Relaxed surfaces of YZnAl (P63/mmc)

Miller indices refer to the conventional cell with roughly a = 4.4 Å, c = 14.2 Å. A slab's termination, or an adsorbate's site, needn't be the most stable one. Unless it was free, the lattice is the bulk crystal's, which may come from another functional.

A (0001) slab (4 Al, 4 Y and 4 Zn atoms), relaxed in r2SCAN with the first 6 atoms held:
12
Lattice="4.4389 0 0 -2.2194 3.8442 0 0 0 28.0345" pbc="T T F"
Y 0 0 11.27
Al 2.219 1.281 13.051
Zn 0 2.563 13.144
Y 0 0 14.89
Zn 2.219 1.281 16.636
Al 0 2.563 16.729
Y 0 0 7.666
Zn 0 2.563 9.229
Al 2.219 1.281 9.454
Y 0 0 18.526
Zn 2.219 1.281 20.039
Al 0 2.563 20.065

A (0001) slab (4 Al, 4 Y and 4 Zn atoms), relaxed in r2SCAN with the first 6 atoms held:
12
Lattice="4.4389 0 0 -2.2194 3.8442 0 0 0 27.9993" pbc="T T F"
Y 0 0 11.27
Zn 2.219 1.281 13.016
Al 0 2.563 13.109
Y 0 0 14.89
Al 0 2.563 16.671
Zn 2.219 1.281 16.764
Y 0 0 7.649
Zn 0 2.563 9.212
Al 2.219 1.281 9.45
Y 0 0 18.535
Zn 0 2.563 20.034
Al 2.219 1.281 20.104

A (10-14) slab (16 Al, 16 Y and 16 Zn atoms), relaxed in r2SCAN with the first 24 atoms held:
48
Lattice="4.4389 0 0 0 21.1216 0 0 0 24.1783" pbc="T T F"
Al 2.219 13.331 10.311
Zn 0 18.587 10.285
Zn 2.219 2.834 10.379
Al 0 8.09 10.353
Y 0 4.964 10.771
Y 2.219 10.244 10.771
Y 0 15.524 10.771
Y 2.219 20.805 10.771
Al 0 1.837 11.19
Zn 2.219 7.093 11.164
Al 2.219 17.718 11.232
Zn 0 12.462 11.257
Al 0 10.532 12.947
Zn 2.219 15.788 12.921
Zn 0 0.035 13.014
Al 2.219 5.292 12.989
Y 2.219 2.165 13.407
Y 0 7.445 13.407
Y 2.219 12.726 13.407
Y 0 18.006 13.407
Zn 0 4.295 13.799
Al 2.219 20.16 13.825
Zn 2.219 9.663 13.893
Al 0 14.919 13.867
Al 2.219 11.2 7.912
Al 0 16.46 7.896
Zn 2.219 0.643 8.004
Zn 0 5.956 8.039
Y 0 2.626 8.138
Y 0 13.202 8.124
Y 2.219 18.468 8.118
Y 2.219 7.918 8.151
Al 2.219 4.814 8.639
Zn 0 10.145 8.673
Zn 2.219 15.446 8.705
Al 0 20.671 8.664
Al 0 2.315 15.539
Al 2.219 7.579 15.514
Zn 0 12.805 15.473
Zn 2.219 18.105 15.505
Y 2.219 4.502 16.041
Y 0 20.332 16.027
Zn 2.219 1.172 16.139
Y 0 9.782 16.06
Y 2.219 15.048 16.054
Zn 0 6.486 16.174
Al 2.219 11.79 16.282
Al 0 17.05 16.266

A (11-28) slab (32 Al, 32 Y and 32 Zn atoms), relaxed in r2SCAN with the first 48 atoms held:
96
Lattice="7.6883 0 0 0 22.9115 0 0 0 25.2185" pbc="T T F"
Zn 1.281 0.519 10.455
Al 6.407 0.578 10.528
Y 0 3.424 10.505
Al 6.407 6.269 10.483
Y 0 9.152 10.505
Al 1.281 12.034 10.528
Zn 6.407 11.975 10.455
Y 0 14.88 10.505
Al 1.281 17.725 10.483
Y 0 20.607 10.505
Zn 1.281 6.328 10.555
Zn 6.407 17.784 10.555
Y 3.844 1.704 11.908
Al 2.563 4.549 11.885
Y 3.844 7.432 11.908
Zn 2.563 10.255 11.858
Al 5.126 10.314 11.93
Y 3.844 13.16 11.908
Al 5.126 16.005 11.885
Y 3.844 18.887 11.908
Zn 5.126 21.711 11.858
Al 2.563 21.77 11.93
Zn 5.126 4.608 11.958
Zn 2.563 16.064 11.958
Al 6.407 2.829 13.288
Y 0 5.712 13.311
Zn 6.407 8.535 13.261
Al 1.281 8.594 13.333
Y 0 11.44 13.311
Al 1.281 14.285 13.288
Y 0 17.167 13.311
Zn 1.281 19.991 13.261
Al 6.407 20.05 13.333
Y 0 22.895 13.311
Zn 1.281 2.888 13.36
Zn 6.407 14.344 13.36
Al 2.563 1.11 14.691
Y 3.844 3.992 14.713
Zn 2.563 6.815 14.664
Al 5.126 6.874 14.736
Y 3.844 9.72 14.713
Al 5.126 12.565 14.691
Y 3.844 15.448 14.713
Al 2.563 18.33 14.736
Zn 5.126 18.271 14.664
Y 3.844 21.175 14.713
Zn 5.126 1.168 14.763
Zn 2.563 12.624 14.763
Y 0.017 1.295 7.794
Y 7.686 7.029 7.786
Y 7.672 12.751 7.794
Y 0.002 18.484 7.786
Al 6.393 4.318 7.892
Al 6.39 10.029 7.87
Al 1.296 15.774 7.892
Al 1.298 21.485 7.87
Zn 1.231 4.318 8.022
Zn 6.457 15.774 8.022
Zn 1.226 10.07 8.055
Zn 6.462 21.525 8.055
Y 3.831 5.264 9.055
Y 3.838 10.988 9.059
Y 3.858 16.719 9.055
Y 3.85 22.444 9.059
Zn 5.133 2.446 9.176
Al 2.587 2.455 9.231
Al 2.576 8.167 9.2
Zn 5.128 8.203 9.226
Zn 2.555 13.901 9.176
Al 5.101 13.911 9.231
Al 5.112 19.623 9.2
Zn 2.56 19.659 9.226
Zn 6.405 4.94 15.993
Al 1.268 4.976 16.019
Al 1.257 10.688 15.988
Zn 6.4 10.698 16.043
Zn 1.284 16.396 15.993
Al 6.421 16.432 16.019
Al 6.431 22.144 15.988
Zn 1.289 22.154 16.043
Y 0.006 2.155 16.159
Y 0.013 7.88 16.163
Y 7.683 13.611 16.159
Y 7.675 19.336 16.163
Zn 2.618 3.074 17.163
Zn 2.613 8.826 17.196
Zn 5.07 14.53 17.163
Zn 5.075 20.281 17.196
Al 5.142 3.114 17.349
Al 5.14 8.825 17.327
Al 2.546 14.57 17.349
Al 2.549 20.281 17.327
Y 3.861 0.392 17.425
Y 3.846 6.115 17.433
Y 3.827 11.848 17.425
Y 3.842 17.571 17.433

A (10-13) slab (16 Al, 16 Y and 16 Zn atoms), relaxed in r2SCAN with the first 18 atoms held:
48
Lattice="4.4389 0 0 2.2194 18.5116 0 0 0 26.8269" pbc="T T F"
Al 2.219 1.514 11.445
Y 4.439 3.705 11.552
Zn 2.219 5.97 11.717
Zn 2.219 14.826 12.219
Y 4.439 16.99 12.304
Zn 4.439 0.643 12.389
Zn 4.439 9.499 12.89
Y 2.219 11.764 13.056
Al 4.439 13.955 13.163
Al 2.219 4.3 13.664
Y 4.439 6.537 13.807
Al 2.219 8.774 13.951
Al 2.219 17.631 14.452
Y 2.219 1.311 14.559
Zn 4.439 3.575 14.724
Zn 4.439 12.432 15.226
Y 2.219 14.596 15.311
Zn 4.439 16.759 15.396
Y 4.439 11.575 7.739
Al 2.22 9.541 7.907
Al 2.22 13.86 8.137
Y 2.219 6.295 8.502
Al 4.439 4.26 8.592
Zn 4.439 8.632 8.813
Y 4.439 0.985 9.306
Zn 2.22 3.314 9.483
Zn 4.438 17.502 9.472
Zn 2.219 11.822 9.821
Al 2.219 16.28 9.947
Y 4.438 14.167 10.128
Al 4.439 6.677 10.601
Y 2.22 8.882 10.893
Al 4.439 11.132 10.908
Zn 2.219 7.209 15.973
Y 4.439 9.434 15.954
Al 2.219 11.576 16.216
Y 2.22 4.166 16.729
Al 4.439 1.99 16.851
Al 4.439 6.481 17.012
Zn 2.22 0.865 17.431
Al 4.439 15.061 17.428
Y 2.219 17.344 17.553
Zn 2.219 9.725 18.071
Zn 2.219 14.013 18.156
Y 4.439 12.031 18.329
Zn 4.439 4.342 18.603
Al 4.438 8.789 18.944
Y 2.219 6.8 19.1
